Relaxed structures: Fm-3m Pb(111) on R-3m Bi(0001)

7 cells of Pb(111) on 4 of Bi(0001), with [12-3] along [1-210]; the film is strained by −2.5% and −2.5% in the plane and +3.1% along its normal. The learned potential PET-MAD placed the film on the substrate, for up to three pairs of terminations. DFT then relaxed up to 6 Å on each side of the interface, with the rest of the substrate held and the rest of the film rigid, and the same atoms of each slab alone.

The interface (Bi24Pb35), relaxed in r2SCAN+rVV10:
59
Lattice="9.0474 0 0 -4.5237 7.8353 0 0 0 38.4" pbc="T T F"
Bi -0.006 2.616 6.935
Bi 4.518 2.616 6.935
Bi -2.268 6.534 6.935
Bi 2.256 6.534 6.935
Bi 4.516 0.007 8.536
Bi 9.04 0.007 8.536
Bi 2.254 3.924 8.536
Bi 6.778 3.924 8.536
Bi 2.259 1.305 11.082
Bi 6.783 1.305 11.082
Bi -0.003 5.223 11.082
Bi 4.521 5.223 11.082
Bi -0.026 2.624 12.705
Bi 4.49 2.62 12.707
Bi -2.292 6.547 12.707
Bi 2.234 6.543 12.693
Bi 4.535 0.016 15.088
Bi -2.259 3.919 15.074
Bi 2.246 3.938 15.082
Bi 4.496 7.813 15.09
Bi 2.225 1.317 16.648
Bi 6.76 1.341 16.739
Bi -0.04 5.235 16.72
Bi 4.516 5.218 16.735
Pb 5.514 2.745 19.7
Pb -0.298 3.767 19.744
Pb -2.832 6.065 19.683
Pb 8.154 0.423 19.772
Pb 2.909 4.93 19.778
Pb 0.364 7.188 19.769
Pb 2.315 1.583 19.899
Pb 4.994 4.489 22.538
Pb 7.577 2.263 22.613
Pb -0.841 5.605 22.588
Pb 2.392 6.722 22.622
Pb 4.349 1.114 22.694
Pb 1.757 3.372 22.735
Pb -3.422 7.814 22.704
Pb 6.466 0.642 25.569
Pb 0.65 1.762 25.569
Pb 3.881 2.881 25.569
Pb -1.935 4 25.569
Pb 1.296 5.12 25.569
Pb 4.528 6.239 25.569
Pb -1.289 7.358 25.569
Pb 8.399 0.27 28.57
Pb 2.583 1.389 28.57
Pb 5.814 2.509 28.57
Pb -0.002 3.628 28.57
Pb 3.229 4.747 28.57
Pb -2.587 5.867 28.57
Pb 0.644 6.986 28.57
Pb 4.535 1.027 31.427
Pb 7.766 2.146 31.427
Pb 1.95 3.265 31.427
Pb 5.181 4.385 31.427
Pb -0.635 5.504 31.427
Pb 2.596 6.623 31.427
Pb -3.22 7.743 31.427

The slab of R-3m Bi(0001) alone (Bi24), relaxed in r2SCAN+rVV10:
24
Lattice="9.0474 0 0 -4.5237 7.8353 0 0 0 23.04" pbc="T T F"
Bi -0.006 2.616 6.587
Bi 4.518 2.616 6.587
Bi -2.268 6.534 6.587
Bi 2.256 6.534 6.587
Bi 4.516 0.007 8.188
Bi 9.04 0.007 8.188
Bi 2.254 3.924 8.188
Bi 6.778 3.924 8.188
Bi 2.259 1.305 10.735
Bi 6.783 1.305 10.735
Bi -0.003 5.223 10.735
Bi 4.521 5.223 10.735
Bi -0.011 2.615 12.342
Bi 4.513 2.615 12.342
Bi -2.272 6.533 12.342
Bi 2.251 6.533 12.342
Bi 4.495 0.009 14.837
Bi 9.018 0.009 14.836
Bi 2.233 3.926 14.836
Bi 6.756 3.927 14.837
Bi 2.226 1.318 16.459
Bi 6.751 1.319 16.46
Bi -0.035 5.236 16.459
Bi 4.488 5.237 16.459

The strained slab of Fm-3m Pb(111) alone (Pb35), relaxed in r2SCAN+rVV10:
35
Lattice="9.0474 0 0 -4.5237 7.8353 0 0 0 25.6" pbc="T T F"
Pb 8.067 0.589 6.96
Pb 2.251 1.709 6.96
Pb 5.482 2.828 6.96
Pb -0.334 3.947 6.96
Pb 2.897 5.066 6.96
Pb -2.919 6.186 6.96
Pb 0.312 7.305 6.96
Pb 1.12 0.156 9.825
Pb 4.351 1.275 9.825
Pb 7.582 2.395 9.825
Pb 1.766 3.514 9.825
Pb 4.997 4.633 9.825
Pb -0.819 5.753 9.825
Pb 2.412 6.872 9.825
Pb 6.283 0.828 12.794
Pb 0.467 1.947 12.794
Pb 3.699 3.066 12.794
Pb -2.118 4.186 12.794
Pb 1.113 5.305 12.794
Pb 4.345 6.424 12.794
Pb -1.472 7.544 12.794
Pb 8.216 0.455 15.794
Pb 2.4 1.575 15.794
Pb 5.631 2.694 15.794
Pb -0.185 3.813 15.794
Pb 3.046 4.933 15.794
Pb -2.77 6.052 15.794
Pb 0.461 7.171 15.794
Pb 1.121 0.093 18.651
Pb 4.352 1.212 18.651
Pb 7.583 2.332 18.651
Pb 1.767 3.451 18.651
Pb 4.998 4.57 18.651
Pb -0.818 5.69 18.651
Pb 2.413 6.809 18.651
